Relaxed structures: Ba2CuGa7

In Ba2CuGa7, one Ga atom in 21 (site 1 of 5) was replaced by Si, Ge or Sn. All runs used one cell of 30 atoms, in which the atoms and the lattice relaxed.

Ba2CuGa7 (Cmm2), relaxed in HSE12s:
{"group": "Cmm2", "cell": {"a": 6.357, "b": 6.37, "c": 11.002}, "sites": [["Ba", "2a", 0, 0, 0.9955], ["Ba", "2b", 0, 0.5, 0.497], ["Cu", "2a", 0, 0, 0.3692], ["Ga", "2a", 0, 0, 0.6068], ["Ga", "2b", 0, 0.5, 0.1174], ["Ga", "2b", 0, 0.5, 0.8765], ["Ga", "4c", 0.25, 0.25, 0.2523], ["Ga", "4c", 0.25, 0.25, 0.745]]}

Si substituting for Ga (site 1 of 5) in Ba2CuGa7 (Cmm2), 1 in 21, relaxed in r2SCAN:
{"group": "Cmm2", "cell": {"a": 6.344, "b": 19.046, "c": 10.771}, "sites": [["Ba", "2a", 0, 0, 0.9976], ["Ba", "2b", 0, 0.5, 0.4981], ["Ba", "4e", 0, 0.1666, 0.4965], ["Ba", "4e", 0, 0.3331, 0.9972], ["Cu", "2a", 0, 0, 0.3767], ["Cu", "4e", 0, 0.3338, 0.3656], ["Ga", "2b", 0, 0.5, 0.1187], ["Ga", "2b", 0, 0.5, 0.8719], ["Ga", "4c", 0.25, 0.25, 0.2535], ["Ga", "4c", 0.25, 0.25, 0.7434], ["Ga", "4e", 0, 0.1664, 0.1192], ["Ga", "4e", 0, 0.167, 0.8737], ["Ga", "4e", 0, 0.3337, 0.6043], ["Ga", "8f", 0.2457, 0.0826, 0.7432], ["Ga", "8f", 0.2479, 0.0823, 0.2549], ["Si", "2a", 0, 0, 0.6094]]}

Si substituting for Ga (site 1 of 5) in Ba2CuGa7 (Cmm2), 1 in 21, relaxed in PBEsol:
{"group": "Cmm2", "cell": {"a": 6.294, "b": 18.885, "c": 10.615}, "sites": [["Ba", "2a", 0, 0, 0.9984], ["Ba", "2b", 0, 0.5, 0.4988], ["Ba", "4e", 0, 0.1663, 0.497], ["Ba", "4e", 0, 0.3332, 0.998], ["Cu", "2a", 0, 0, 0.3768], ["Cu", "4e", 0, 0.3338, 0.3656], ["Ga", "2b", 0, 0.5, 0.118], ["Ga", "2b", 0, 0.5, 0.8726], ["Ga", "4c", 0.25, 0.25, 0.2548], ["Ga", "4c", 0.25, 0.25, 0.7428], ["Ga", "4e", 0, 0.1664, 0.1188], ["Ga", "4e", 0, 0.167, 0.8745], ["Ga", "4e", 0, 0.3336, 0.6016], ["Ga", "8f", 0.2459, 0.0828, 0.7425], ["Ga", "8f", 0.2481, 0.0823, 0.2561], ["Si", "2a", 0, 0, 0.6061]]}

Si substituting for Ga (site 1 of 5) in Ba2CuGa7 (Cmm2), 1 in 21, relaxed in HSE06:
{"group": "Cmm2", "cell": {"a": 6.349, "b": 19.047, "c": 10.901}, "sites": [["Ba", "2a", 0, 0, 0.9953], ["Ba", "2b", 0, 0.5, 0.4989], ["Ba", "4e", 0, 0.1663, 0.4968], ["Ba", "4e", 0, 0.3329, 0.9954], ["Cu", "2a", 0, 0, 0.3797], ["Cu", "4e", 0, 0.3338, 0.368], ["Ga", "2b", 0, 0.5, 0.1165], ["Ga", "2b", 0, 0.5, 0.8733], ["Ga", "4c", 0.25, 0.25, 0.2525], ["Ga", "4c", 0.25, 0.25, 0.7439], ["Ga", "4e", 0, 0.1664, 0.1177], ["Ga", "4e", 0, 0.167, 0.8752], ["Ga", "4e", 0, 0.3336, 0.6046], ["Ga", "8f", 0.2458, 0.0826, 0.7434], ["Ga", "8f", 0.2479, 0.0821, 0.2536], ["Si", "2a", 0, 0, 0.611]]}

Ge substituting for Ga (site 1 of 5) in Ba2CuGa7 (Cmm2), 1 in 21, relaxed in r2SCAN:
{"group": "Cmm2", "cell": {"a": 6.352, "b": 19.066, "c": 10.8}, "sites": [["Ba", "2a", 0, 0, 0.997], ["Ba", "2b", 0, 0.5, 0.4981], ["Ba", "4e", 0, 0.1662, 0.4963], ["Ba", "4e", 0, 0.333, 0.9985], ["Cu", "2a", 0, 0, 0.3677], ["Cu", "4e", 0, 0.3335, 0.3659], ["Ga", "2b", 0, 0.5, 0.1179], ["Ga", "2b", 0, 0.5, 0.8726], ["Ga", "4c", 0.25, 0.25, 0.2541], ["Ga", "4c", 0.25, 0.25, 0.7434], ["Ga", "4e", 0, 0.1664, 0.1196], ["Ga", "4e", 0, 0.1673, 0.8746], ["Ga", "4e", 0, 0.3331, 0.6037], ["Ga", "8f", 0.2495, 0.4172, 0.2539], ["Ga", "8f", 0.2499, 0.4155, 0.7454], ["Ge", "2a", 0, 0, 0.6088]]}

Ge substituting for Ga (site 1 of 5) in Ba2CuGa7 (Cmm2), 1 in 21, relaxed in PBEsol:
{"group": "Cmm2", "cell": {"a": 6.303, "b": 18.91, "c": 10.639}, "sites": [["Ba", "2a", 0, 0, 0.9978], ["Ba", "2b", 0, 0.5, 0.4987], ["Ba", "4e", 0, 0.1662, 0.4967], ["Ba", "4e", 0, 0.333, 0.9993], ["Cu", "2a", 0, 0, 0.3688], ["Cu", "4e", 0, 0.3336, 0.3657], ["Ga", "2b", 0, 0.5, 0.1175], ["Ga", "2b", 0, 0.5, 0.8732], ["Ga", "4c", 0.25, 0.25, 0.2552], ["Ga", "4c", 0.25, 0.25, 0.7429], ["Ga", "4e", 0, 0.1664, 0.1192], ["Ga", "4e", 0, 0.1674, 0.8754], ["Ga", "4e", 0, 0.333, 0.601], ["Ga", "8f", 0.2498, 0.4155, 0.7447], ["Ga", "8f", 0.2498, 0.4173, 0.2551], ["Ge", "2a", 0, 0, 0.6055]]}

Ge substituting for Ga (site 1 of 5) in Ba2CuGa7 (Cmm2), 1 in 21, relaxed in HSE06:
{"group": "Cmm2", "cell": {"a": 6.36, "b": 19.073, "c": 10.925}, "sites": [["Ba", "2a", 0, 0, 0.9949], ["Ba", "2b", 0, 0.5, 0.4986], ["Ba", "4e", 0, 0.1662, 0.4966], ["Ba", "4e", 0, 0.3329, 0.9966], ["Cu", "2a", 0, 0, 0.3713], ["Cu", "4e", 0, 0.3335, 0.3684], ["Ga", "2b", 0, 0.5, 0.116], ["Ga", "2b", 0, 0.5, 0.874], ["Ga", "4c", 0.25, 0.25, 0.253], ["Ga", "4c", 0.25, 0.25, 0.7439], ["Ga", "4e", 0, 0.1664, 0.118], ["Ga", "4e", 0, 0.1673, 0.876], ["Ga", "4e", 0, 0.3332, 0.6042], ["Ga", "8f", 0.2497, 0.4174, 0.2528], ["Ga", "8f", 0.2498, 0.0843, 0.7455], ["Ge", "2a", 0, 0, 0.6101]]}

Sn substituting for Ga (site 1 of 5) in Ba2CuGa7 (Cmm2), 1 in 21, relaxed in r2SCAN:
{"group": "Cmm2", "cell": {"a": 6.394, "b": 19.193, "c": 10.831}, "sites": [["Ba", "2a", 0, 0, 0.9933], ["Ba", "2b", 0, 0.5, 0.495], ["Ba", "4e", 0, 0.1675, 0.4939], ["Ba", "4e", 0, 0.3329, 0.0019], ["Cu", "2a", 0, 0, 0.3595], ["Cu", "4e", 0, 0.3335, 0.3644], ["Ga", "2b", 0, 0.5, 0.1178], ["Ga", "2b", 0, 0.5, 0.8748], ["Ga", "4c", 0.25, 0.25, 0.254], ["Ga", "4c", 0.25, 0.25, 0.7432], ["Ga", "4e", 0, 0.1664, 0.1198], ["Ga", "4e", 0, 0.1682, 0.8757], ["Ga", "4e", 0, 0.3316, 0.6017], ["Ga", "8f", 0.2365, 0.4105, 0.7498], ["Ga", "8f", 0.2491, 0.417, 0.2525], ["Sn", "2a", 0, 0, 0.6123]]}

Sn substituting for Ga (site 1 of 5) in Ba2CuGa7 (Cmm2), 1 in 21, relaxed in PBEsol:
{"group": "Cmm2", "cell": {"a": 6.345, "b": 19.036, "c": 10.669}, "sites": [["Ba", "2a", 0, 0, 0.9944], ["Ba", "2b", 0, 0.5, 0.4957], ["Ba", "4e", 0, 0.1674, 0.4941], ["Ba", "4e", 0, 0.3329, 0.0028], ["Cu", "2a", 0, 0, 0.3599], ["Cu", "4e", 0, 0.3335, 0.3639], ["Ga", "2b", 0, 0.5, 0.1174], ["Ga", "2b", 0, 0.5, 0.875], ["Ga", "4c", 0.25, 0.25, 0.2551], ["Ga", "4c", 0.25, 0.25, 0.7425], ["Ga", "4e", 0, 0.1662, 0.1197], ["Ga", "4e", 0, 0.1683, 0.8766], ["Ga", "4e", 0, 0.3316, 0.5985], ["Ga", "8f", 0.2369, 0.4105, 0.7494], ["Ga", "8f", 0.249, 0.4171, 0.2538], ["Sn", "2a", 0, 0, 0.6098]]}

Sn substituting for Ga (site 1 of 5) in Ba2CuGa7 (Cmm2), 1 in 21, relaxed in HSE06:
{"group": "Cmm2", "cell": {"a": 6.4, "b": 19.206, "c": 10.96}, "sites": [["Ba", "2a", 0, 0, 0.9918], ["Ba", "2b", 0, 0.5, 0.4953], ["Ba", "4e", 0, 0.1675, 0.4943], ["Ba", "4e", 0, 0.333, 0.9995], ["Cu", "2a", 0, 0, 0.3629], ["Cu", "4e", 0, 0.3335, 0.367], ["Ga", "2b", 0, 0.5, 0.1161], ["Ga", "2b", 0, 0.5, 0.876], ["Ga", "4c", 0.25, 0.25, 0.2528], ["Ga", "4c", 0.25, 0.25, 0.7437], ["Ga", "4e", 0, 0.1665, 0.1184], ["Ga", "4e", 0, 0.1682, 0.8774], ["Ga", "4e", 0, 0.3317, 0.6024], ["Ga", "8f", 0.238, 0.4109, 0.7501], ["Ga", "8f", 0.2491, 0.4171, 0.2513], ["Sn", "2a", 0, 0, 0.6126]]}

Sn substituting for Ga (site 1 of 5) in Ba2CuGa7 (Cmm2), 1 in 21, relaxed in HSE12s:
{"group": "Cmm2", "cell": {"a": 6.407, "b": 19.227, "c": 11.001}, "sites": [["Ba", "2a", 0, 0, 0.9908], ["Ba", "2b", 0, 0.5, 0.4953], ["Ba", "4e", 0, 0.1675, 0.4942], ["Ba", "4e", 0, 0.333, 0.9986], ["Cu", "2a", 0, 0, 0.3638], ["Cu", "4e", 0, 0.3336, 0.3678], ["Ga", "2b", 0, 0.5, 0.1158], ["Ga", "2b", 0, 0.5, 0.8761], ["Ga", "4c", 0.25, 0.25, 0.2521], ["Ga", "4c", 0.25, 0.25, 0.744], ["Ga", "4e", 0, 0.1666, 0.1182], ["Ga", "4e", 0, 0.1682, 0.8775], ["Ga", "4e", 0, 0.3317, 0.6037], ["Ga", "8f", 0.2381, 0.4109, 0.7503], ["Ga", "8f", 0.2491, 0.4172, 0.2506], ["Sn", "2a", 0, 0, 0.6137]]}
